Relaxed structures: Rb2LiAlH6

One point defect at a time was put into Rb2LiAlH6: Al-on-Li antisite; O interstitial. The perfect cell has 60 atoms. Its lattice was held, and the atoms relaxed.

Rb2LiAlH6 (P-3m1), relaxed in HSE06:
{"group": "P-3m1", "cell": {"a": 5.896, "c": 4.876}, "sites": [["Al", "1b", 0, 0, 0.5], ["H", "6i", 0.1374, 0.2748, 0.7195], ["Li", "1a", 0, 0, 0], ["Rb", "2d", "1/3", "2/3", 0.2555]]}

Rb2LiAlH6 (P-3m1), relaxed in r2SCAN+rVV10:
{"group": "P-3m1", "cell": {"a": 5.82, "c": 4.842}, "sites": [["Al", "1b", 0, 0, 0.5], ["H", "6i", 0.139, 0.2781, 0.2796], ["Li", "1a", 0, 0, 0], ["Rb", "2d", "1/3", "2/3", 0.7521]]}

A neutral Al-on-Li antisite in Rb2LiAlH6 (P-3m1), 60-atom cell, relaxed in HSE06:
{"group": "P-31m", "cell": {"a": 10.212, "c": 9.752}, "sites": [["Al", "1a", 0, 0, 0], ["Al", "2e", 0, 0, 0.2705], ["Al", "4h", "1/3", "2/3", 0.2503], ["H", "6k", 0, 0.1282, 0.8526], ["H", "6k", 0, 0.1381, 0.3759], ["H", "12l", 0.1958, 0.529, 0.859], ["H", "12l", 0.196, 0.5293, 0.3604], ["Li", "1b", 0, 0, 0.5], ["Li", "2c", "1/3", "2/3", 0], ["Li", "2d", "1/3", "2/3", 0.5], ["Rb", "6k", 0, 0.3306, 0.1325], ["Rb", "6k", 0, 0.3333, 0.6232]]}

A neutral Al-on-Li antisite in Rb2LiAlH6 (P-3m1), 60-atom cell, relaxed in PBEsol:
{"group": "P-31m", "cell": {"a": 10.036, "c": 9.69}, "sites": [["Al", "1a", 0, 0, 0], ["Al", "2e", 0, 0, 0.2697], ["Al", "4h", "1/3", "2/3", 0.2503], ["H", "6k", 0, 0.1306, 0.8569], ["H", "6k", 0, 0.1412, 0.3764], ["H", "12l", 0.1926, 0.5259, 0.86], ["H", "12l", 0.1929, 0.5262, 0.3615], ["Li", "1b", 0, 0, 0.5], ["Li", "2c", "1/3", "2/3", 0], ["Li", "2d", "1/3", "2/3", 0.5], ["Rb", "6k", 0, 0.3305, 0.132], ["Rb", "6k", 0, 0.3334, 0.6226]]}

A neutral Al-on-Li antisite in Rb2LiAlH6 (P-3m1), 60-atom cell, relaxed in r2SCAN:
{"group": "P-31m", "cell": {"a": 10.17, "c": 9.739}, "sites": [["Al", "1a", 0, 0, 0], ["Al", "2e", 0, 0, 0.2697], ["Al", "4h", "1/3", "2/3", 0.2503], ["H", "6k", 0, 0.1278, 0.8552], ["H", "6k", 0, 0.1384, 0.375], ["H", "12l", 0.1954, 0.5286, 0.859], ["H", "12l", 0.1957, 0.5289, 0.3604], ["Li", "1b", 0, 0, 0.5], ["Li", "2c", "1/3", "2/3", 0], ["Li", "2d", "1/3", "2/3", 0.5], ["Rb", "6k", 0, 0.3307, 0.1311], ["Rb", "6k", 0, 0.3334, 0.6221]]}

A neutral Al-on-Li antisite in Rb2LiAlH6 (P-3m1), 60-atom cell, relaxed in r2SCAN+rVV10:
{"group": "P-31m", "cell": {"a": 10.081, "c": 9.685}, "sites": [["Al", "1a", 0, 0, 0], ["Al", "2e", 0, 0, 0.2699], ["Al", "4h", "1/3", "2/3", 0.2503], ["H", "6k", 0, 0.1292, 0.8555], ["H", "6k", 0, 0.1397, 0.3755], ["H", "12l", 0.1941, 0.5273, 0.8595], ["H", "12l", 0.1944, 0.5277, 0.3608], ["Li", "1b", 0, 0, 0.5], ["Li", "2c", "1/3", "2/3", 0], ["Li", "2d", "1/3", "2/3", 0.5], ["Rb", "6k", 0, 0.3307, 0.1297], ["Rb", "6k", 0, 0.3334, 0.6208]]}

A neutral O interstitial in Rb2LiAlH6 (P-3m1), 60-atom cell, relaxed in PBEsol:
61
Lattice="0 0 9.6905 0 10.0356 0 -8.6911 -5.0178 0" pbc="T T T"
Li -5.771 0.013 0.014
Li -2.874 5.075 0.016
Rb -8.65 -1.649 1.193
Rb -5.774 3.369 1.204
Rb -2.867 8.375 1.183
H -1.184 0.715 1.265
H -8.65 3.61 1.285
H -7.424 5.724 1.284
H -5.771 -1.39 1.36
H -6.981 0.726 1.363
H -4.54 0.722 1.35
H -2.868 3.64 1.352
H -4.092 5.753 1.365
H -1.65 5.756 1.364
Al -5.757 0.019 2.435
Al -8.657 5.025 2.351
Al -2.87 5.047 2.437
H -8.663 -3.588 3.386
H -1.209 -0.698 3.386
H -6.97 -0.677 3.522
H -4.527 -0.692 3.493
H -5.74 1.432 3.502
H -7.458 4.328 3.457
H -4.094 4.325 3.497
H -1.649 4.333 3.501
H -2.876 6.444 3.523
Rb -5.796 -3.339 3.613
Rb -8.654 1.705 3.619
Rb -2.839 1.705 3.553
Li -0.11 0.061 4.771
Li -5.707 0.027 4.855
Li -2.885 4.99 4.863
Rb -5.804 3.387 6.048
Rb -2.888 8.239 6.001
Rb -8.653 -1.617 6.052
O -1.32 0.854 6.066
H -7.521 -4.277 6.157
H -5.702 -1.371 6.205
H -4.386 0.711 6.24
H -6.876 0.756 6.196
H -2.28 0.84 6.246
H -2.903 3.601 6.229
H -4.109 5.714 6.208
H -1.668 5.706 6.204
H -0.027 8.639 6.17
Al -0.064 0.047 7.218
Al -5.692 0.026 7.289
Al -2.889 5.006 7.288
H -8.68 -3.592 8.346
H -6.958 -0.662 8.329
H -1.248 -0.676 8.318
H -7.505 4.337 8.26
H -2.883 6.44 8.337
H -4.513 -0.696 8.381
H -5.712 1.436 8.359
H -4.109 4.331 8.381
H -1.661 4.33 8.371
Rb -5.802 -3.339 8.468
Rb -8.66 1.707 8.451
Rb -2.876 1.748 8.733
Li -8.659 5.027 9.627

A neutral O interstitial in Rb2LiAlH6 (P-3m1), 60-atom cell, relaxed in r2SCAN:
61
Lattice="0 0 9.739 0 10.1705 0 -8.8079 -5.0852 0" pbc="T T T"
Li -5.848 0.014 0.013
Li -2.913 5.141 0.015
Rb -8.767 -1.671 1.199
Rb -5.851 3.414 1.209
Rb -2.907 8.488 1.187
H -1.176 0.711 1.285
H -8.768 3.687 1.301
H -7.549 5.788 1.301
H -5.847 -1.381 1.376
H -7.051 0.723 1.38
H -4.625 0.718 1.369
H -2.906 3.715 1.37
H -4.123 5.815 1.382
H -1.697 5.818 1.382
Al -5.835 0.019 2.446
Al -8.773 5.094 2.364
Al -2.909 5.114 2.45
H -8.782 -3.664 3.397
H -1.201 -0.691 3.399
H -7.042 -0.673 3.525
H -4.614 -0.687 3.502
H -5.819 1.423 3.51
H -7.58 4.399 3.458
H -4.124 4.398 3.506
H -1.695 4.405 3.509
H -2.915 6.503 3.529
Rb -5.874 -3.384 3.634
Rb -8.772 1.728 3.639
Rb -2.876 1.726 3.581
Li -0.108 0.063 4.795
Li -5.79 0.026 4.879
Li -2.923 5.059 4.888
Rb -2.926 8.355 6.029
Rb -8.772 -1.645 6.08
O -1.315 0.856 6.101
Rb -5.882 3.432 6.077
H -7.641 -4.351 6.198
H -5.784 -1.365 6.246
H -6.955 0.75 6.237
H -4.141 5.778 6.25
H -1.714 5.771 6.246
H -0.027 8.785 6.208
H -4.493 0.708 6.275
H -2.259 0.839 6.283
H -2.94 3.678 6.269
Al -5.775 0.027 7.324
Al -0.057 0.047 7.256
Al -2.927 5.076 7.324
H -1.242 -0.666 8.344
H -7.627 4.407 8.298
H -8.796 -3.667 8.375
H -7.029 -0.66 8.365
H -4.602 -0.691 8.41
H -5.791 1.427 8.39
H -4.139 4.404 8.411
H -1.708 4.402 8.401
H -2.921 6.499 8.371
Rb -5.88 -3.384 8.512
Rb -8.776 1.73 8.494
Rb -2.914 1.77 8.772
Li -8.777 5.097 9.676

A neutral O interstitial in Rb2LiAlH6 (P-3m1), 60-atom cell, relaxed in r2SCAN+rVV10:
61
Lattice="0 0 9.6846 0 10.0808 0 -8.7303 -5.0404 0" pbc="T T T"
Li -5.796 0.013 0.01
Li -2.887 5.094 0.013
Rb -8.69 -1.656 1.191
Rb -5.798 3.384 1.201
Rb -2.881 8.415 1.178
H -1.177 0.713 1.279
H -8.691 3.644 1.297
H -7.473 5.744 1.297
H -5.794 -1.381 1.362
H -6.999 0.722 1.366
H -4.574 0.718 1.356
H -2.88 3.671 1.358
H -4.097 5.769 1.369
H -1.671 5.773 1.368
Al -5.783 0.019 2.43
Al -8.697 5.05 2.356
Al -2.883 5.069 2.434
H -8.705 -3.619 3.388
H -1.202 -0.689 3.389
H -7.505 4.356 3.45
H -6.99 -0.674 3.507
H -4.562 -0.686 3.484
H -5.769 1.423 3.492
H -4.098 4.352 3.488
H -1.669 4.36 3.491
H -2.889 6.458 3.511
Rb -5.82 -3.353 3.621
Rb -8.695 1.711 3.624
Rb -2.851 1.71 3.563
Li -5.74 0.025 4.849
Li -0.109 0.064 4.773
Li -2.895 5.014 4.857
Rb -8.699 -1.638 6.044
Rb -5.831 3.402 6.04
Rb -2.895 8.288 5.995
O -1.315 0.853 6.068
H -7.563 -4.308 6.164
H -5.732 -1.366 6.205
H -6.905 0.747 6.197
H -4.441 0.712 6.233
H -2.261 0.841 6.245
H -2.912 3.631 6.229
H -4.113 5.732 6.209
H -1.686 5.724 6.206
H -0.026 8.695 6.174
Al -0.055 0.044 7.219
Al -5.723 0.026 7.28
Al -2.9 5.03 7.281
H -8.717 -3.623 8.333
H -6.975 -0.661 8.319
H -1.24 -0.667 8.306
H -5.742 1.427 8.344
H -7.548 4.363 8.26
H -2.894 6.453 8.325
H -4.547 -0.69 8.363
Rb -8.698 1.712 8.448
H -4.113 4.358 8.365
H -1.681 4.355 8.356
Rb -5.827 -3.353 8.463
Rb -2.888 1.754 8.717
Li -8.701 5.052 9.627
